Relaxed structures from a DFT study of Mo(CO)5 adsorbed on Mo(321)

They can include metastable forms and reference structures, such as a clean host or a free molecule. Learned potentials proposed many of the starting structures, and made any amorphous part.

A slab (C5Mo100O5), relaxed in rev-vdW-DF2 with the first 45 atoms held:
110
Lattice="13.6343 0 0 -5.9991 12.2436 0 0 0 25" pbc="T T F"
Mo 0 0 6
Mo 2.363 1.36 6
Mo 4.727 2.721 6
Mo 7.09 4.081 6
Mo 9.453 5.442 6
Mo -1.818 6.802 6
Mo 0.545 8.162 6
Mo 2.909 9.523 6
Mo 5.272 10.883 6
Mo 9.271 0.291 6.841
Mo 11.635 1.652 6.841
Mo 0.364 3.012 6.841
Mo 2.727 4.373 6.841
Mo 5.09 5.733 6.841
Mo 7.453 7.093 6.841
Mo -3.818 8.454 6.841
Mo -1.454 9.814 6.841
Mo 0.909 11.175 6.841
Mo 4.908 0.583 7.683
Mo 7.272 1.943 7.683
Mo 9.635 3.304 7.683
Mo -1.636 4.664 7.683
Mo 0.727 6.025 7.683
Mo 3.09 7.385 7.683
Mo 5.454 8.745 7.683
Mo 7.817 10.106 7.683
Mo -3.454 11.466 7.683
Mo 0.545 0.875 8.525
Mo 2.909 2.235 8.525
Mo 5.272 3.595 8.525
Mo 7.635 4.956 8.525
Mo 9.998 6.316 8.525
Mo -1.272 7.677 8.525
Mo 1.091 9.037 8.525
Mo 3.454 10.397 8.525
Mo 5.817 11.758 8.525
Mo 9.817 1.166 9.366
Mo 12.18 2.526 9.366
Mo 0.909 3.887 9.366
Mo 3.272 5.247 9.366
Mo 5.636 6.608 9.366
Mo 7.999 7.968 9.366
Mo -3.272 9.328 9.366
Mo -0.909 10.689 9.366
Mo 1.454 12.049 9.366
Mo 3.09 0.105 10.169
Mo 5.472 1.476 10.184
Mo 7.844 2.843 10.215
Mo 10.207 4.193 10.236
Mo -1.083 5.56 10.236
Mo 1.273 6.916 10.225
Mo 3.627 8.276 10.217
Mo 5.987 9.616 10.187
Mo -5.269 10.977 10.182
Mo 12.375 0.404 11.013
Mo 1.097 1.783 11.101
Mo 3.474 3.163 11.069
Mo 5.869 4.51 11.054
Mo 8.236 5.864 11.089
Mo -3.052 7.223 11.09
Mo -0.697 8.597 11.088
Mo 1.651 9.951 11.076
Mo 4.01 11.298 11.061
Mo 8.027 0.718 11.906
Mo 10.406 2.052 11.928
Mo -0.851 3.436 11.935
Mo 1.473 4.802 11.925
Mo 3.841 6.141 11.917
Mo 6.184 7.485 11.893
Mo 8.548 8.843 11.898
Mo -2.72 10.214 11.904
Mo -0.353 11.594 11.93
Mo 3.668 0.995 12.625
Mo 6.045 2.379 12.739
Mo 6.518 10.469 12.655
Mo -4.713 11.808 12.653
Mo 8.444 3.707 12.793
Mo 10.8 5.043 12.825
Mo -0.547 6.481 12.793
Mo 1.795 7.787 12.779
Mo 4.159 9.139 12.752
Mo 12.847 1.028 13.545
Mo 4.025 4 13.469
Mo 6.377 5.337 13.481
Mo 8.684 6.746 13.495
Mo -2.545 8.133 13.499
Mo -0.181 9.484 13.513
Mo 2.132 10.786 13.494
Mo 4.423 12.121 13.486
Mo 1.749 2.543 13.729
Mo 1.958 5.601 14.24
Mo 4.391 6.986 14.235
Mo 6.098 0.35 14.259
Mo 8.565 1.563 14.257
Mo 10.976 2.809 14.337
Mo -0.243 4.251 14.276
Mo 6.577 8.338 14.289
Mo -4.643 9.768 14.332
Mo -2.357 11.201 14.375
C 7.398 11.283 14.552
C 3.235 1.07 14.751
C 0.081 2.163 15.181
O 7.061 10.132 15.318
Mo 1.239 0.371 15.404
O 4.383 0.766 15.46
O -0.9 2.918 15.782
C -3.805 10.936 16.185
O -3.62 10.046 16.971
C 0.319 0.272 17.204
O 13.432 0.197 18.229

A slab (C5Mo100O5), relaxed in rev-vdW-DF2 with the first 45 atoms held:
110
Lattice="13.6343 0 0 -5.9991 12.2436 0 0 0 25" pbc="T T F"
Mo 0 0 6
Mo 2.363 1.36 6
Mo 4.727 2.721 6
Mo 7.09 4.081 6
Mo 9.453 5.442 6
Mo -1.818 6.802 6
Mo 0.545 8.162 6
Mo 2.909 9.523 6
Mo 5.272 10.883 6
Mo 9.271 0.291 6.841
Mo 11.635 1.652 6.841
Mo 0.364 3.012 6.841
Mo 2.727 4.373 6.841
Mo 5.09 5.733 6.841
Mo 7.453 7.093 6.841
Mo -3.818 8.454 6.841
Mo -1.454 9.814 6.841
Mo 0.909 11.175 6.841
Mo 4.908 0.583 7.683
Mo 7.272 1.943 7.683
Mo 9.635 3.304 7.683
Mo -1.636 4.664 7.683
Mo 0.727 6.025 7.683
Mo 3.09 7.385 7.683
Mo 5.454 8.745 7.683
Mo 7.817 10.106 7.683
Mo -3.454 11.466 7.683
Mo 0.545 0.875 8.525
Mo 2.909 2.235 8.525
Mo 5.272 3.595 8.525
Mo 7.635 4.956 8.525
Mo 9.998 6.316 8.525
Mo -1.272 7.677 8.525
Mo 1.091 9.037 8.525
Mo 3.454 10.397 8.525
Mo 5.817 11.758 8.525
Mo 9.817 1.166 9.366
Mo 12.18 2.526 9.366
Mo 0.909 3.887 9.366
Mo 3.272 5.247 9.366
Mo 5.636 6.608 9.366
Mo 7.999 7.968 9.366
Mo -3.272 9.328 9.366
Mo -0.909 10.689 9.366
Mo 1.454 12.049 9.366
Mo 3.101 0.113 10.207
Mo 5.456 1.478 10.215
Mo 7.817 2.818 10.207
Mo 10.187 4.183 10.188
Mo -1.081 5.564 10.222
Mo 1.277 6.919 10.225
Mo 3.653 8.277 10.228
Mo 6.011 9.625 10.23
Mo -5.275 10.989 10.212
Mo 8.2 5.838 11.02
Mo 12.39 0.391 11.069
Mo 1.127 1.781 11.064
Mo 3.471 3.161 11.072
Mo 5.831 4.501 11.066
Mo -3.098 7.224 11.097
Mo -0.707 8.589 11.085
Mo 1.68 9.942 11.071
Mo 4.045 11.295 11.084
Mo -0.875 3.365 11.83
Mo 8.014 0.685 11.9
Mo 10.388 2.037 11.898
Mo 1.453 4.803 11.931
Mo 3.826 6.157 11.929
Mo 6.246 7.481 11.94
Mo 8.562 8.901 11.924
Mo -2.721 10.275 11.884
Mo -0.339 11.595 11.911
Mo 8.339 3.654 12.668
Mo 10.801 5.006 12.685
Mo -4.719 11.938 12.746
Mo 3.644 1.002 12.758
Mo 5.987 2.342 12.754
Mo -0.543 6.45 12.785
Mo 1.828 7.782 12.792
Mo 4.241 9.132 12.798
Mo 6.588 10.465 12.818
Mo 12.917 1.232 13.488
Mo 1.633 2.623 13.495
Mo 3.924 3.997 13.496
Mo 6.267 5.317 13.478
Mo -2.571 8.153 13.541
Mo -0.2 9.454 13.47
Mo 2.178 10.785 13.483
Mo 4.507 12.164 13.499
Mo 8.714 6.394 13.599
Mo 6.217 0.219 14.229
Mo -0.419 4.172 14.225
Mo -2.229 11.107 14.235
Mo 8.473 1.58 14.271
Mo 10.928 2.95 14.264
Mo 4.389 7.012 14.264
Mo 6.794 8.267 14.337
Mo -4.454 9.819 14.283
Mo 1.961 5.742 14.368
C 9.46 4.618 14.541
C 9.435 7.679 15.046
O 9.139 3.482 15.286
Mo -2.454 6.121 15.344
C -0.382 5.806 15.539
O 8.556 8.445 15.765
O 0.732 6.147 16.058
C -1.737 7.669 16.377
C 10.417 5.527 17.123
O -1.318 8.506 17.058
O 9.982 5.176 18.131

A slab (C5Mo100O5), relaxed in rev-vdW-DF2 with the first 45 atoms held:
110
Lattice="13.6343 0 0 -5.9991 12.2436 0 0 0 25" pbc="T T F"
Mo 0 0 6
Mo 2.363 1.36 6
Mo 4.727 2.721 6
Mo 7.09 4.081 6
Mo 9.453 5.442 6
Mo -1.818 6.802 6
Mo 0.545 8.162 6
Mo 2.909 9.523 6
Mo 5.272 10.883 6
Mo 9.271 0.291 6.841
Mo 11.635 1.652 6.841
Mo 0.364 3.012 6.841
Mo 2.727 4.373 6.841
Mo 5.09 5.733 6.841
Mo 7.453 7.093 6.841
Mo -3.818 8.454 6.841
Mo -1.454 9.814 6.841
Mo 0.909 11.175 6.841
Mo 4.908 0.583 7.683
Mo 7.272 1.943 7.683
Mo 9.635 3.304 7.683
Mo -1.636 4.664 7.683
Mo 0.727 6.025 7.683
Mo 3.09 7.385 7.683
Mo 5.454 8.745 7.683
Mo 7.817 10.106 7.683
Mo -3.454 11.466 7.683
Mo 0.545 0.875 8.525
Mo 2.909 2.235 8.525
Mo 5.272 3.595 8.525
Mo 7.635 4.956 8.525
Mo 9.998 6.316 8.525
Mo -1.272 7.677 8.525
Mo 1.091 9.037 8.525
Mo 3.454 10.397 8.525
Mo 5.817 11.758 8.525
Mo 9.817 1.166 9.366
Mo 12.18 2.526 9.366
Mo 0.909 3.887 9.366
Mo 3.272 5.247 9.366
Mo 5.636 6.608 9.366
Mo 7.999 7.968 9.366
Mo -3.272 9.328 9.366
Mo -0.909 10.689 9.366
Mo 1.454 12.049 9.366
Mo 3.099 0.115 10.2
Mo 5.457 1.477 10.21
Mo 7.82 2.82 10.206
Mo 10.193 4.181 10.189
Mo -1.078 5.564 10.224
Mo 1.262 6.911 10.249
Mo 3.65 8.274 10.223
Mo 6.01 9.626 10.227
Mo -5.275 10.993 10.209
Mo 8.201 5.836 11.011
Mo 12.392 0.401 11.069
Mo 1.123 1.786 11.059
Mo 3.475 3.167 11.058
Mo 5.836 4.499 11.061
Mo -3.084 7.22 11.103
Mo -0.708 8.593 11.081
Mo 1.679 9.941 11.07
Mo 4.045 11.288 11.082
Mo 8.013 0.681 11.895
Mo 10.379 2.032 11.893
Mo -0.875 3.397 11.901
Mo 3.844 6.167 11.903
Mo 6.244 7.485 11.935
Mo 8.56 8.903 11.918
Mo -2.721 10.28 11.878
Mo -0.34 11.59 11.907
Mo 1.442 4.792 11.966
Mo 3.647 1.005 12.749
Mo 5.994 2.341 12.744
Mo 8.344 3.654 12.668
Mo 10.79 4.987 12.666
Mo -4.719 11.931 12.738
Mo 1.853 7.801 12.778
Mo 4.243 9.132 12.795
Mo 6.586 10.465 12.813
Mo -0.569 6.463 12.954
Mo 12.895 1.232 13.482
Mo 1.69 2.576 13.488
Mo 3.942 3.997 13.489
Mo 6.263 5.325 13.474
Mo -2.608 8.209 13.529
Mo -0.199 9.463 13.47
Mo 2.176 10.783 13.479
Mo 4.508 12.173 13.503
Mo 8.712 6.41 13.579
Mo 6.206 0.206 14.229
Mo -2.22 11.125 14.235
Mo 8.457 1.555 14.258
Mo 10.916 2.931 14.298
Mo 2.011 5.696 14.289
Mo 4.39 6.997 14.257
Mo 6.811 8.276 14.333
Mo -4.459 9.83 14.294
Mo -0.406 3.954 14.412
C 9.445 4.618 14.548
C -0.432 5.969 14.984
C 9.428 7.683 15.058
O 9.056 3.455 15.23
Mo -2.599 6.05 15.257
O 0.564 5.582 15.793
O 8.53 8.454 15.762
C -1.936 7.503 16.5
C 10.793 5.052 16.998
O -1.596 8.287 17.277
O 10.644 4.473 17.987
